Relaxed surfaces of SrMn3O4 (P-43m)

Miller indices refer to the conventional cell with roughly a = 4.9 Å. A slab's termination, or an adsorbate's site, needn't be the most stable one. Unless it was free, the lattice is the bulk crystal's, which may come from another functional.

A (110) slab (18 Mn, 24 O and 6 Sr atoms), relaxed in r2SCAN+U with the first 16 atoms held:
48
Lattice="6.9405 0 0 0 9.9058 0 0 0 24.2498" pbc="T T F"
Sr 0 0 11.178
Mn 3.47 0 11.178
O 1.902 1.359 11.185
O 5.039 1.359 11.17
Sr 0 4.953 11.178
Mn 3.47 4.953 11.178
O 1.902 6.312 11.185
O 5.039 6.312 11.17
O 3.478 3.594 12.746
O 3.478 8.547 12.746
Mn 5.205 2.449 12.913
Mn 1.735 2.504 12.913
Mn 5.205 7.401 12.913
Mn 1.735 7.457 12.913
O 6.933 3.594 13.08
O 6.933 8.547 13.08
Sr 3.46 4.76 7.48
Sr 3.46 9.713 7.48
O 1.691 1.211 7.837
O 1.691 6.164 7.837
O 5.209 1.227 7.861
O 5.209 6.18 7.861
Mn 6.925 0.316 7.977
Mn 6.925 5.269 7.977
O 6.933 3.6 9.2
O 6.933 8.553 9.2
Mn 1.763 2.448 9.444
Mn 1.763 7.401 9.444
Mn 5.146 2.511 9.45
O 3.443 3.666 9.532
Mn 5.146 7.464 9.45
O 3.443 8.619 9.532
O 1.543 1.238 14.541
O 1.543 6.191 14.541
O 5.421 1.242 14.556
O 5.421 6.195 14.556
Mn 0.006 4.884 14.67
Mn 0.006 9.837 14.67
Sr 3.481 4.904 14.799
Sr 3.481 9.857 14.799
Mn 1.613 2.49 16.108
Mn 5.382 2.573 16.091
Mn 1.613 7.443 16.108
Mn 5.382 7.525 16.091
O 3.492 2.9 16.219
O 3.492 7.853 16.219
O 0.044 3.625 16.286
O 0.044 8.578 16.286

A (110) slab (18 Mn, 24 O and 6 Sr atoms), relaxed in r2SCAN+U:
48
Lattice="6.9405 0 0 0 9.9058 0 0 0 25.8107" pbc="T T F"
O 1.304 8.765 8.302
O 5.64 3.807 8.482
Mn 0.09 7.369 8.74
Mn 6.794 2.396 8.916
Sr 3.555 4.913 9.031
Sr 3.304 9.876 9.128
O 5.321 6.536 9.439
Mn 0.098 9.822 9.384
O 1.483 1.491 9.619
O 1.39 5.983 9.564
O 5.464 1.038 9.803
Mn 6.604 4.94 9.868
O 0.029 8.368 10.918
Mn 1.817 7.295 11.114
O 3.493 3.777 11.188
Mn 5.06 7.576 11.197
O 3.351 8.693 11.225
Mn 5.047 2.475 11.272
Mn 1.844 2.583 11.327
O 6.888 3.461 11.251
Sr 6.935 0.046 12.68
O 5.034 6.345 12.837
Mn 3.427 0.013 12.913
Mn 3.511 4.965 12.903
O 1.957 6.279 12.854
O 4.982 1.326 12.961
O 1.906 1.394 12.976
Sr 0.005 4.998 13.134
Mn 1.891 7.427 14.544
Mn 5.094 7.534 14.488
Mn 1.878 2.622 14.618
O 3.587 3.74 14.589
O 0.049 8.412 14.56
O 3.445 8.729 14.625
Mn 5.12 2.341 14.703
O 6.909 3.412 14.893
Mn 0.332 9.888 15.947
O 1.472 5.987 16.01
O 5.549 1.026 16.249
O 5.454 6.442 16.197
O 1.616 1.579 16.374
Mn 6.837 4.864 16.428
Sr 3.632 4.921 16.688
Sr 3.384 9.864 16.783
Mn 0.144 7.344 16.901
Mn 6.848 2.411 17.075
O 1.299 8.755 17.331
O 5.632 3.807 17.51

A (331) slab (60 Mn, 80 O and 20 Sr atoms), relaxed in r2SCAN+U with the first 64 atoms held:
160
Lattice="6.9405 0 0 0 30.5172 0 0 0 25.9609" pbc="T T F"
Mn 0 4.034 11.086
Sr 3.47 4.034 11.086
Mn 5.205 11.636 11.079
Mn 1.735 11.69 11.092
Sr 0 19.293 11.086
Mn 3.47 19.293 11.086
Mn 1.735 26.895 11.079
Mn 5.205 26.949 11.092
O 3.478 12.79 11.177
O 0.007 28.048 11.177
O 1.568 5.359 11.387
O 5.372 5.355 11.402
O 1.902 20.614 11.402
O 5.039 20.617 11.387
O 6.933 12.714 11.502
O 3.463 27.972 11.502
Mn 1.735 1.201 12.206
Mn 5.205 1.255 12.218
Mn 0 8.857 12.212
Sr 3.47 8.857 12.212
Mn 1.735 16.513 12.218
Mn 5.205 16.459 12.206
Sr 0 24.116 12.212
Mn 3.47 24.116 12.212
O 0.007 2.354 12.304
O 3.478 17.613 12.304
O 1.568 10.182 12.514
O 5.372 10.178 12.528
O 1.902 25.437 12.528
O 5.039 25.44 12.514
O 3.463 2.278 12.629
O 6.933 17.537 12.629
Mn 1.735 6.024 13.332
Mn 5.205 6.078 13.345
Mn 0 13.68 13.339
Sr 3.47 13.68 13.339
Mn 1.735 21.337 13.345
Mn 5.205 21.282 13.332
Sr 0 28.939 13.339
Mn 3.47 28.939 13.339
O 0.007 7.177 13.43
O 3.478 22.436 13.43
O 1.568 15.005 13.64
O 5.039 30.264 13.64
O 5.372 15.002 13.655
O 1.902 30.26 13.655
O 3.463 7.101 13.755
O 6.933 22.36 13.755
Sr 0 3.245 14.465
Mn 3.47 3.245 14.465
Mn 1.735 10.847 14.459
Mn 5.205 10.901 14.471
Mn 0 18.503 14.465
Sr 3.47 18.503 14.465
Mn 5.205 26.105 14.459
Mn 1.735 26.16 14.471
O 0.007 12 14.557
O 3.478 27.259 14.557
O 1.902 4.566 14.781
O 5.039 4.569 14.767
O 1.568 19.828 14.767
O 5.372 19.825 14.781
O 3.463 11.924 14.882
O 6.933 27.183 14.882
Sr 6.929 4.713 7.374
Sr 3.459 19.972 7.374
Mn 1.755 12.191 7.761
Mn 5.226 27.45 7.761
O 6.752 12.531 7.915
O 3.282 27.79 7.915
Mn 3.452 5.029 7.994
Mn 4.797 12.387 8.027
Mn 6.923 20.288 7.994
Mn 1.327 27.645 8.027
O 1.737 5.857 8.194
O 5.157 5.864 8.151
O 3.204 13.484 8.153
O 1.686 21.123 8.151
O 5.208 21.115 8.194
O 6.674 28.742 8.153
Sr 6.77 9.661 8.509
Sr 3.3 24.92 8.509
O 3.474 3.009 8.815
O 0.004 18.268 8.815
Mn 3.274 9.552 9.036
Mn 6.744 24.811 9.036
Mn 5.237 2.024 9.083
Mn 1.705 2.078 9.135
O 6.931 3.092 9.132
Mn 1.767 17.283 9.083
Mn 5.175 17.336 9.135
O 3.461 18.351 9.132
O 1.76 10.768 9.234
O 5.23 26.027 9.234
O 4.852 10.726 9.266
O 1.381 25.984 9.266
Sr 0.011 14.259 9.709
Sr 3.481 29.517 9.709
Mn 3.449 14.443 9.93
Mn 6.919 29.702 9.93
Mn 5.285 6.793 9.96
Mn 1.608 6.871 9.97
O 3.455 7.833 9.985
Mn 1.815 22.051 9.96
Mn 5.078 22.129 9.97
O 6.925 23.092 9.985
O 1.625 0.435 10.225
O 6.894 8.043 10.23
O 5.096 15.694 10.225
O 3.424 23.302 10.23
O 5.31 0.457 10.258
O 1.839 15.715 10.258
Mn 1.755 0.491 15.592
Mn 5.227 0.466 15.589
Mn 1.756 15.725 15.589
Mn 5.226 15.749 15.592
Mn 3.456 7.858 15.659
O 1.921 9.214 15.706
O 4.973 9.217 15.69
Mn 6.927 23.117 15.659
O 1.503 24.475 15.69
O 5.391 24.473 15.706
O 3.476 1.609 15.764
Sr 6.919 7.878 15.794
O 0.005 16.867 15.764
Sr 3.448 23.137 15.794
O 0.036 1.533 16.049
O 3.506 16.791 16.049
Mn 1.869 5.174 16.683
O 0.095 5.601 16.686
Mn 3.408 13.012 16.737
O 4.987 14.128 16.71
Mn 5.339 20.432 16.683
O 3.565 20.859 16.686
Mn 6.879 28.27 16.737
O 1.517 29.386 16.71
Mn 5.073 5.001 16.789
O 3.441 6.2 16.843
O 1.854 14.152 16.806
Mn 1.603 20.26 16.789
O 6.912 21.458 16.843
O 5.324 29.411 16.806
Sr 6.894 12.827 16.874
Sr 3.424 28.085 16.874
Mn 5 10.198 17.44
Mn 1.53 25.457 17.44
Mn 1.865 10.26 17.451
Mn 5.336 25.519 17.451
Mn 0.09 2.896 17.649
Mn 3.561 18.154 17.649
O 6.9 10.473 17.67
O 3.429 25.732 17.67
O 1.859 3.681 17.884
O 3.448 11.293 17.855
O 5.329 18.94 17.884
O 6.918 26.551 17.855
O 5.244 3.414 17.995
O 1.774 18.673 17.995
Sr 3.475 2.063 18.09
Sr 0.004 17.322 18.09

A (221) slab (24 Mn, 32 O and 8 Sr atoms), relaxed in r2SCAN+U with the first 23 atoms held:
64
Lattice="6.9405 0 0 3.4702 10.4961 0 0 0 28.5143" pbc="T T F"
Sr 3.47 8.201 12.17
Mn 6.94 8.201 12.17
O 5.372 9.481 12.627
O 8.509 9.486 12.613
Mn 5.205 5.317 12.998
Mn 8.676 5.264 12.98
O 6.948 6.401 13.201
O 3.463 6.29 13.516
Mn 3.47 2.38 13.808
Sr 6.94 2.38 13.808
O 1.902 3.66 14.264
O 5.039 3.664 14.25
Mn 8.676 9.939 14.617
Mn 5.205 9.991 14.636
O 3.478 0.579 14.839
O 6.933 0.469 15.154
Mn 3.47 7.054 15.445
Sr 6.94 7.054 15.445
O 5.039 8.339 15.888
O 8.842 8.334 15.902
Mn 5.205 4.117 16.255
Mn 1.735 4.17 16.273
O 3.478 5.253 16.476
O 4.761 7.711 8.093
Mn 5.164 1.334 8.467
O 3.237 1.686 8.469
Sr 6.584 9.175 8.549
Mn 1.293 1.478 8.643
O 6.646 2.591 8.655
Mn 3.354 8.821 8.884
O 8.754 10.048 9.362
Mn 4.996 6.438 9.596
O 4.769 10.223 9.631
O 3.062 7.097 10.128
Sr 3.363 3.485 10.218
Mn 8.208 6.353 10.246
O 6.669 7.52 10.291
Mn 6.708 3.434 10.534
O 5.221 4.824 10.888
O 8.358 4.534 11.067
Mn 5.099 0.535 11.287
Mn 1.749 0.582 11.407
O 6.839 1.624 11.558
O 3.458 1.701 11.813
O 6.916 5.173 16.843
Mn 7.042 1.056 17.119
Sr 3.543 1.299 17.065
O 5.55 2.445 17.33
O 1.556 2.465 17.445
Mn 5.299 8.731 17.798
Mn 8.679 8.793 17.904
O 3.521 9.802 18.223
O 6.963 9.855 18.523
Sr 3.367 5.628 18.871
Mn 6.882 6.03 18.855
O 8.605 7.15 19.067
Mn 5.565 3.13 19.231
O 5.151 7.237 19.19
Mn 1.491 2.631 19.515
O 3.663 2.635 19.612
O 7.114 4.148 19.746
Mn 3.301 0.658 20.02
Sr 3.965 9.189 20.381
O 1.465 0.823 20.553

A (211) slab (36 Mn, 48 O and 12 Sr atoms), relaxed in r2SCAN+U with the first 32 atoms held:
96
Lattice="10.9739 0 0 2.1948 10.8348 0 0 0 26.4589" pbc="T T F"
Mn 5.487 2.223 11.724
Mn 3.292 4.957 11.713
Mn 12.071 7.64 11.724
Mn 9.877 10.375 11.713
O 4.001 0.777 11.815
O 1.6 3.753 11.822
O 10.586 6.194 11.815
O 8.185 9.17 11.822
O 4.984 4.067 12.532
O 11.568 9.484 12.532
O 6.972 1.184 12.735
Sr 8.779 2.668 12.728
Mn 6.584 5.351 12.739
O 2.583 6.602 12.735
Sr 4.39 8.085 12.728
Mn 2.195 10.768 12.739
Mn 3.292 0.429 13.72
Mn 1.097 3.112 13.731
Mn 9.877 5.846 13.72
Mn 7.682 8.53 13.731
O 10.586 1.666 13.822
O 8.185 4.642 13.829
O 6.196 7.084 13.822
O 3.795 10.059 13.829
O 11.568 4.956 14.539
O 7.179 10.374 14.539
Mn 6.584 0.822 14.746
O 2.583 2.074 14.741
Sr 4.39 3.557 14.734
Mn 2.195 6.24 14.746
O 9.167 7.491 14.741
Sr 10.974 8.974 14.734
O 5.539 0.16 7.385
O 1.149 5.577 7.385
Mn 3.685 0.635 7.752
Mn 10.269 6.053 7.753
Mn 1.766 3.779 7.855
Mn 8.35 9.197 7.856
Sr 7.114 1.6 8.237
O 3.44 2.732 8.21
Sr 2.724 7.017 8.237
O 10.024 8.15 8.211
O 2.058 0.085 8.494
O 8.642 5.503 8.495
O 11.444 3.11 9.146
O 7.055 8.528 9.146
Mn 4.601 3.996 9.187
Mn 11.186 9.414 9.187
O 8.442 0.37 9.745
O 4.052 5.787 9.746
Mn 10.077 1.739 9.784
O 6.14 2.968 9.839
Mn 7.63 4.42 9.753
Mn 5.688 7.157 9.784
O 1.751 8.385 9.839
Mn 3.241 9.838 9.753
Sr 2.245 1.828 10.42
Sr 8.829 7.246 10.42
O 9.176 3.403 10.598
O 4.787 8.821 10.598
Mn 10.975 4.424 10.757
Mn 6.586 9.842 10.757
O 0.307 0.533 10.875
O 6.891 5.951 10.876
O 6.388 2.632 15.663
Mn 7.706 4.231 15.664
O 1.998 8.049 15.663
Mn 3.317 9.647 15.663
Mn 9.947 1.417 15.754
Mn 5.555 6.834 15.754
O 8.239 0.273 15.899
O 3.848 5.691 15.898
O 0.495 0.475 16.7
Mn 2.306 1.511 16.66
O 7.078 5.894 16.7
Mn 8.89 6.928 16.66
O 9.015 3.093 16.877
O 4.624 8.511 16.881
Sr 11.226 4.42 17.028
Sr 6.837 9.838 17.027
Mn 7.53 1.81 17.235
Mn 3.138 7.226 17.235
O 2.247 3.279 17.5
O 8.831 8.696 17.498
Mn 3.475 4.681 18.09
Mn 10.061 10.097 18.086
O 3.203 0.572 18.221
O 6.301 0.701 18.199
O 9.786 5.99 18.22
O 1.91 6.117 18.2
Mn 4.648 1.954 18.494
Mn 11.231 7.371 18.494
O 5.187 3.843 18.708
Sr 7.464 4.808 18.68
O 11.774 9.259 18.707
Sr 3.081 10.221 18.678
